Relaxed structures: Rh4Cu2B3

One point defect at a time was put into Rh4Cu2B3: Rh vacancy (site 2 of 4); B-on-Rh antisite (site 3 of 4). The perfect cell has 36 atoms. Its lattice was held, and the atoms relaxed.

Rh4Cu2B3 (Amm2), relaxed in r2SCAN:
{"group": "Amm2", "cell": {"a": 2.783, "b": 2.82, "c": 25.149}, "sites": [["B", "2a", 0, 0, 0.936], ["B", "2b", 0.5, 0, 0.169], ["B", "2b", 0.5, 0, 0.561], ["Cu", "2a", 0, 0, 0.8299], ["Cu", "2b", 0.5, 0, 0.2731], ["Rh", "2a", 0, 0, 0.1006], ["Rh", "2a", 0, 0, 0.7016], ["Rh", "2b", 0.5, 0, 0.4006], ["Rh", "2b", 0.5, 0, 0.9999]]}

Rh4Cu2B3 (Amm2), relaxed in PBEsol:
{"group": "Amm2", "cell": {"a": 2.771, "b": 2.801, "c": 25.096}, "sites": [["B", "2a", 0, 0, 0.1686], ["B", "2a", 0, 0, 0.5613], ["B", "2b", 0.5, 0, 0.9362], ["Cu", "2a", 0, 0, 0.2729], ["Cu", "2b", 0.5, 0, 0.83], ["Rh", "2a", 0, 0, 0.4006], ["Rh", "2a", 0, 0, 0.9999], ["Rh", "2b", 0.5, 0, 0.1006], ["Rh", "2b", 0.5, 0, 0.7016]]}

A neutral Rh vacancy (site 2 of 4) in Rh4Cu2B3 (Amm2), 36-atom cell, relaxed in r2SCAN:
35
Lattice="0 5.6408 0 -5.5655 -2.8204 0 -2.7827 -1.4102 12.5743" pbc="T T T"
Rh -5.565 -2.82 0.018
Rh -5.565 0 0.02
Rh -2.784 -0.016 0.066
Rh -2.782 2.836 0.066
B -4.173 0.012 1.629
B -1.393 0.011 1.627
B -4.173 2.809 1.627
B -1.392 2.808 1.629
Rh -5.512 -1.41 2.503
Rh -5.619 1.41 2.503
Rh -2.783 1.41 2.496
Cu -4.125 -0.036 4.207
Cu -1.446 -0.037 4.203
Cu -4.119 2.858 4.203
Cu -1.441 2.856 4.207
Cu -5.58 -1.416 5.649
Cu -5.551 1.416 5.649
Cu -2.783 -1.41 5.723
Cu -2.783 1.41 5.677
Rh -6.953 -2.82 7.507
Rh -6.953 0 7.498
Rh -4.178 0 7.498
Rh -4.178 2.82 7.507
B -5.567 -1.407 8.334
B -2.783 -1.41 8.328
B -5.564 1.407 8.334
B -2.783 1.41 8.324
Rh -6.952 -1.409 10.066
Rh -4.177 -1.409 10.065
Rh -6.954 1.409 10.065
Rh -4.179 1.409 10.066
B -2.768 0.001 11.048
B -2.797 2.819 11.048
B -5.565 -2.82 11.068
B -5.565 0 11.089

A neutral Rh vacancy (site 2 of 4) in Rh4Cu2B3 (Amm2), 36-atom cell, relaxed in PBEsol:
35
Lattice="0 5.6011 0 -5.5411 -2.8006 0 -2.7706 -1.4003 12.548" pbc="T T T"
Rh -5.541 -2.801 0.025
Rh -5.541 0 0.026
Rh -2.771 -0.015 0.063
Rh -2.77 2.816 0.063
B -4.144 -0.017 1.631
B -1.398 -0.018 1.63
B -4.143 2.818 1.63
B -1.397 2.818 1.631
Rh -5.507 -1.4 2.499
Rh -5.575 1.4 2.499
Rh -2.771 1.4 2.484
Cu -4.1 -0.044 4.186
Cu -1.446 -0.045 4.183
Cu -4.095 2.846 4.183
Cu -1.441 2.845 4.186
Cu -5.56 -1.405 5.634
Cu -5.522 1.405 5.634
Cu -2.771 -1.4 5.718
Cu -2.771 1.4 5.664
Rh -6.921 -2.8 7.49
Rh -6.922 -0.001 7.481
Rh -4.161 0.001 7.481
Rh -4.161 2.8 7.49
B -5.542 -1.397 8.328
B -2.771 -1.4 8.32
B -5.54 1.397 8.328
B -2.771 1.4 8.318
Rh -6.922 -1.399 10.045
Rh -4.158 -1.399 10.043
Rh -6.924 1.399 10.043
Rh -4.16 1.399 10.045
B -5.541 -2.801 11.042
B -2.763 0.001 11.026
B -2.778 2.799 11.026
B -5.541 0 11.054

A neutral B-on-Rh antisite (site 3 of 4) in Rh4Cu2B3 (Amm2), 36-atom cell, relaxed in r2SCAN:
36
Lattice="0 5.6408 0 -5.5655 -2.8204 0 -2.7827 -1.4102 12.5743" pbc="T T T"
B -1.401 2.814 1.54
B -4.229 -0.032 1.603
B -1.401 -0.033 1.63
B -4.137 2.786 1.604
Rh -5.579 -1.433 2.471
Rh -5.573 1.383 2.467
Rh -2.789 1.387 2.472
Rh -2.792 4.204 2.465
Cu -4.179 0.035 4.256
Cu -1.401 0.029 4.283
Cu -4.189 2.853 4.257
Cu -1.403 2.855 4.273
Cu -5.558 -1.336 5.718
Cu -2.817 -1.344 5.719
Cu -5.561 1.475 5.717
Cu -2.804 1.483 5.717
Rh -6.96 -2.699 7.509
Rh -6.977 0.122 7.514
Rh -4.185 0.131 7.563
Rh -4.188 2.972 7.576
B -5.577 -1.257 8.336
B -2.794 -1.257 8.332
B -5.602 1.542 8.358
B -2.771 1.541 8.357
Rh -6.858 -1.359 10.014
Rh -7.085 1.463 10.016
Rh -4.188 1.622 10.024
B -5.07 -0.25 10.833
B -3.296 -0.244 10.836
B -4.174 -1.812 10.89
B -5.764 -2.892 11.09
B -2.603 2.746 11.092
Rh -5.569 1.257 12.504
Rh -2.798 1.258 12.504
Rh -5.558 -1.485 12.559
Rh -2.81 4.157 12.563

A neutral B-on-Rh antisite (site 3 of 4) in Rh4Cu2B3 (Amm2), 36-atom cell, relaxed in PBEsol:
36
Lattice="0 5.6011 0 -5.5411 -2.8006 0 -2.7706 -1.4003 12.548" pbc="T T T"
B -1.394 2.8 1.535
B -4.208 -0.023 1.587
B -1.395 -0.025 1.616
B -4.123 2.775 1.588
Rh -5.553 -1.417 2.463
Rh -5.549 1.381 2.46
Rh -2.779 1.384 2.464
Rh -2.78 4.182 2.458
Cu -4.162 0.037 4.246
Cu -4.17 2.834 4.249
Cu -1.394 0.032 4.268
Cu -1.397 2.835 4.259
Cu -5.537 -1.328 5.714
Cu -2.8 -1.335 5.715
Cu -5.54 1.463 5.714
Cu -2.789 1.47 5.714
Rh -6.93 -2.688 7.503
Rh -6.945 0.113 7.508
Rh -4.167 0.12 7.553
Rh -4.169 2.944 7.557
B -5.573 1.524 8.346
B -2.762 1.523 8.345
B -5.542 -1.259 8.355
B -2.792 -1.26 8.353
Rh -6.852 -1.367 9.997
Rh -7.027 1.435 9.999
Rh -4.169 1.617 10.003
B -5.064 -0.24 10.79
B -3.266 -0.235 10.791
B -4.16 -1.802 10.851
B -5.744 -2.87 11.063
B -2.587 2.73 11.064
Rh -5.532 -1.465 12.525
Rh -5.543 1.251 12.476
Rh -2.788 1.251 12.476
Rh -2.799 4.137 12.527
